Relaxed structures from a DFT study of CH2CO adsorbed on Co(0001)

They can include metastable forms and reference structures, such as a clean host or a free molecule. Learned potentials proposed many of the starting structures, and made any amorphous part.

A slab (C2Co64H2O, net moment 103 μB), relaxed in rev-vdW-DF2 with the first 32 atoms held:
69
Lattice="9.913 0 0 -4.9565 8.5849 0 0 0 22.5" pbc="T T F"
Co 0 1.431 6
Co 2.478 1.431 6
Co 4.957 1.431 6
Co 7.435 1.431 6
Co -1.239 3.577 6
Co 1.239 3.577 6
Co 3.717 3.577 6
Co 6.196 3.577 6
Co -2.478 5.723 6
Co 0 5.723 6
Co 2.478 5.723 6
Co 4.957 5.723 6
Co -3.717 7.87 6
Co -1.239 7.87 6
Co 1.239 7.87 6
Co 3.717 7.87 6
Co 1.239 0.715 8.001
Co 3.717 0.715 8.001
Co 6.196 0.715 8.001
Co 8.674 0.715 8.001
Co 0 2.862 8.001
Co 2.478 2.862 8.001
Co 4.957 2.862 8.001
Co 7.435 2.862 8.001
Co -1.239 5.008 8.001
Co 1.239 5.008 8.001
Co 3.717 5.008 8.001
Co 6.196 5.008 8.001
Co -2.478 7.154 8.001
Co 0 7.154 8.001
Co 2.478 7.154 8.001
Co 4.957 7.154 8.001
Co 0.004 1.429 10.032
Co 2.49 1.437 10.041
Co 7.429 1.418 10.049
Co -1.234 3.573 10.034
Co 1.245 3.572 10.048
Co 3.717 3.568 10.039
Co 6.197 3.568 10.033
Co -2.477 5.717 10.035
Co 0.007 5.715 10.034
Co 2.482 5.723 10.035
Co 4.962 5.721 10.036
Co -3.708 7.868 10.033
Co -1.23 7.859 10.017
Co 1.245 7.879 10.05
Co 3.725 7.868 10.034
Co 4.975 1.422 10.064
Co 1.247 0.713 11.97
Co 3.695 0.677 12.005
Co 8.693 0.71 11.97
Co 0.001 2.857 11.975
Co 2.472 2.889 12.019
Co 4.912 2.912 12.01
Co 7.448 2.871 11.961
Co -1.24 5.007 11.977
Co 1.235 5.021 11.975
Co 3.722 5.031 11.979
Co 6.202 5.014 11.97
Co -0.005 7.131 11.963
Co -2.474 7.158 11.971
Co 2.493 7.151 11.969
Co 4.968 7.158 11.975
Co 6.231 0.691 12.1
C 4.562 1.511 13.497
C 3.942 2.761 13.859
O 5.659 1.018 13.96
H 2.832 2.72 13.981
H 4.404 3.394 14.629

A slab (C2Co64H2O, net moment 103.1 μB), relaxed in rev-vdW-DF2 with the first 32 atoms held:
69
Lattice="9.913 0 0 -4.9565 8.5849 0 0 0 22.5" pbc="T T F"
Co 0 1.431 6
Co 2.478 1.431 6
Co 4.957 1.431 6
Co 7.435 1.431 6
Co -1.239 3.577 6
Co 1.239 3.577 6
Co 3.717 3.577 6
Co 6.196 3.577 6
Co -2.478 5.723 6
Co 0 5.723 6
Co 2.478 5.723 6
Co 4.957 5.723 6
Co -3.717 7.87 6
Co -1.239 7.87 6
Co 1.239 7.87 6
Co 3.717 7.87 6
Co 1.239 0.715 8.001
Co 3.717 0.715 8.001
Co 6.196 0.715 8.001
Co 8.674 0.715 8.001
Co 0 2.862 8.001
Co 2.478 2.862 8.001
Co 4.957 2.862 8.001
Co 7.435 2.862 8.001
Co -1.239 5.008 8.001
Co 1.239 5.008 8.001
Co 3.717 5.008 8.001
Co 6.196 5.008 8.001
Co -2.478 7.154 8.001
Co 0 7.154 8.001
Co 2.478 7.154 8.001
Co 4.957 7.154 8.001
Co 0.01 1.426 10.035
Co 2.486 1.426 10.036
Co 4.964 1.427 10.032
Co 7.445 1.427 10.041
Co -1.226 3.57 10.033
Co 1.249 3.571 10.035
Co 3.725 3.583 10.04
Co 0.009 5.717 10.041
Co 2.488 5.716 10.042
Co 4.963 5.72 10.032
Co -3.719 7.861 10.04
Co -1.232 7.865 10.032
Co 1.246 7.865 10.037
Co 3.729 7.865 10.042
Co 6.207 3.585 10.051
Co -2.479 5.71 10.051
Co 1.247 0.709 11.97
Co 3.721 0.714 11.975
Co 6.204 0.712 11.979
Co 8.687 0.71 11.975
Co 4.969 2.83 11.96
Co 7.451 2.849 11.975
Co 0.013 2.854 11.972
Co 2.488 2.858 11.97
Co -1.22 5.001 11.975
Co 1.25 5 11.975
Co 3.718 5.007 12.015
Co 0.007 7.149 11.979
Co -2.445 7.16 11.96
Co 2.463 7.163 11.968
Co 4.957 7.155 12.015
Co 6.23 4.989 12.121
C 5.003 5.697 13.597
C 6.31 4.947 13.928
H 4.146 5.14 14.054
H 5.054 6.718 14.053
O 6.87 4.628 14.93

A slab (C2Co64H2O, net moment 103.3 μB), relaxed in rev-vdW-DF2 with the first 32 atoms held:
69
Lattice="9.913 0 0 -4.9565 8.5849 0 0 0 22.5" pbc="T T F"
Co 0 1.431 6
Co 2.478 1.431 6
Co 4.957 1.431 6
Co 7.435 1.431 6
Co -1.239 3.577 6
Co 1.239 3.577 6
Co 3.717 3.577 6
Co 6.196 3.577 6
Co -2.478 5.723 6
Co 0 5.723 6
Co 2.478 5.723 6
Co 4.957 5.723 6
Co -3.717 7.87 6
Co -1.239 7.87 6
Co 1.239 7.87 6
Co 3.717 7.87 6
Co 1.239 0.715 8.001
Co 3.717 0.715 8.001
Co 6.196 0.715 8.001
Co 8.674 0.715 8.001
Co 0 2.862 8.001
Co 2.478 2.862 8.001
Co 4.957 2.862 8.001
Co 7.435 2.862 8.001
Co -1.239 5.008 8.001
Co 1.239 5.008 8.001
Co 3.717 5.008 8.001
Co 6.196 5.008 8.001
Co -2.478 7.154 8.001
Co 0 7.154 8.001
Co 2.478 7.154 8.001
Co 4.957 7.154 8.001
Co 0.012 1.41 9.998
Co 4.964 1.429 10.039
Co 7.446 1.427 10.03
Co -1.236 3.586 10.039
Co 6.195 3.572 10.039
Co 2.489 5.716 10.019
Co 4.97 5.716 10.033
Co -3.705 7.85 10.034
Co -1.24 7.871 10.033
Co 1.249 7.867 10.028
Co 3.725 7.859 10.033
Co 2.481 1.448 10.055
Co 1.252 3.568 10.061
Co 3.705 3.564 10.05
Co -2.456 5.709 10.066
Co -0.004 5.716 10.059
Co 1.239 0.679 11.948
Co 3.712 0.73 11.975
Co 6.202 0.724 11.975
Co 8.67 0.701 11.969
Co -0.061 2.762 11.966
Co 4.945 2.863 11.983
Co 7.42 2.855 11.973
Co 3.739 5.011 11.96
Co 6.217 5 11.985
Co 1.261 5.085 11.984
Co -2.463 7.147 11.986
Co 4.964 7.141 11.977
Co -0.006 7.211 11.96
Co 2.487 7.169 11.962
Co 2.461 2.874 12.116
Co -1.196 4.992 12.115
C 0.772 3.463 13.48
O 0.318 4.695 13.696
C 1.908 2.903 14.136
H 1.866 1.851 14.429
H 2.47 3.555 14.817

A slab (C2Co64H2O, net moment 102.9 μB), relaxed in rev-vdW-DF2 with the first 32 atoms held:
69
Lattice="9.913 0 0 -4.9565 8.5849 0 0 0 22.5" pbc="T T F"
Co 0 1.431 6
Co 2.478 1.431 6
Co 4.957 1.431 6
Co 7.435 1.431 6
Co -1.239 3.577 6
Co 1.239 3.577 6
Co 3.717 3.577 6
Co 6.196 3.577 6
Co -2.478 5.723 6
Co 0 5.723 6
Co 2.478 5.723 6
Co 4.957 5.723 6
Co -3.717 7.87 6
Co -1.239 7.87 6
Co 1.239 7.87 6
Co 3.717 7.87 6
Co 1.239 0.715 8.001
Co 3.717 0.715 8.001
Co 6.196 0.715 8.001
Co 8.674 0.715 8.001
Co 0 2.862 8.001
Co 2.478 2.862 8.001
Co 4.957 2.862 8.001
Co 7.435 2.862 8.001
Co -1.239 5.008 8.001
Co 1.239 5.008 8.001
Co 3.717 5.008 8.001
Co 6.196 5.008 8.001
Co -2.478 7.154 8.001
Co 0 7.154 8.001
Co 2.478 7.154 8.001
Co 4.957 7.154 8.001
Co 0.007 1.423 10.029
Co 2.486 1.424 10.036
Co 4.965 1.424 10.03
Co -1.236 3.574 10.045
Co 1.249 3.572 10.033
Co 3.723 3.573 10.034
Co 6.208 3.574 10.043
Co -2.47 5.715 10.044
Co 0.004 5.714 10.039
Co 2.486 5.718 10.039
Co 4.965 5.715 10.04
Co -3.712 7.863 10.032
Co -1.229 7.863 10.032
Co 1.247 7.866 10.04
Co 3.724 7.864 10.04
Co 7.442 1.443 10.057
Co 1.246 0.709 11.972
Co 3.723 0.709 11.971
Co 6.193 0.697 11.977
Co 8.688 0.696 11.976
Co 0.031 2.842 11.958
Co 4.936 2.842 11.958
Co 2.483 2.855 11.975
Co -1.238 5.007 12.015
Co 1.244 4.999 11.975
Co 3.723 5 11.975
Co 6.203 5.009 12.012
Co 0 7.146 11.974
Co 2.482 7.143 11.979
Co 4.966 7.147 11.974
Co -2.473 7.175 11.962
Co 7.44 2.813 12.116
C 7.439 4.229 13.596
C 7.42 2.729 13.927
H 6.523 4.704 14.035
H -1.566 4.694 14.055
O 7.407 2.081 14.927

A slab (C2Co64H2O, net moment 103 μB), relaxed in rev-vdW-DF2 with the first 32 atoms held:
69
Lattice="9.913 0 0 -4.9565 8.5849 0 0 0 22.5" pbc="T T F"
Co 0 1.431 6
Co 2.478 1.431 6
Co 4.957 1.431 6
Co 7.435 1.431 6
Co -1.239 3.577 6
Co 1.239 3.577 6
Co 3.717 3.577 6
Co 6.196 3.577 6
Co -2.478 5.723 6
Co 0 5.723 6
Co 2.478 5.723 6
Co 4.957 5.723 6
Co -3.717 7.87 6
Co -1.239 7.87 6
Co 1.239 7.87 6
Co 3.717 7.87 6
Co 1.239 0.715 8.001
Co 3.717 0.715 8.001
Co 6.196 0.715 8.001
Co 8.674 0.715 8.001
Co 0 2.862 8.001
Co 2.478 2.862 8.001
Co 4.957 2.862 8.001
Co 7.435 2.862 8.001
Co -1.239 5.008 8.001
Co 1.239 5.008 8.001
Co 3.717 5.008 8.001
Co 6.196 5.008 8.001
Co -2.478 7.154 8.001
Co 0 7.154 8.001
Co 2.478 7.154 8.001
Co 4.957 7.154 8.001
Co -0.007 1.417 10.049
Co 2.482 1.431 10.034
Co 4.964 1.429 10.031
Co -1.226 3.575 10.048
Co 1.254 3.58 10.004
Co 3.726 3.576 10.036
Co 6.204 3.568 10.031
Co -2.469 5.716 10.046
Co -0.001 5.715 10.047
Co 2.486 5.726 10.035
Co 4.959 5.721 10.039
Co -3.712 7.86 10.032
Co -1.234 7.866 10.039
Co 1.245 7.866 10.035
Co 7.453 1.431 10.062
Co 3.72 7.882 10.052
Co 1.272 0.705 11.967
Co 3.723 0.716 11.974
Co 6.179 0.715 11.967
Co 0.048 2.83 11.993
Co 2.475 2.861 11.971
Co 4.953 2.858 11.967
Co 7.416 2.925 12.014
Co -1.25 5.022 12.03
Co 1.24 4.99 11.964
Co 3.708 5.003 11.98
Co 6.172 5.016 11.975
Co 0 7.149 11.977
Co 2.465 7.142 11.974
Co 4.963 7.146 11.973
Co -2.475 7.16 11.976
Co 8.671 0.688 12.089
C -1.06 2.457 13.51
C -1.828 3.636 13.849
O 8.745 1.277 14.001
H -1.219 4.566 13.975
H 7.311 3.567 14.626
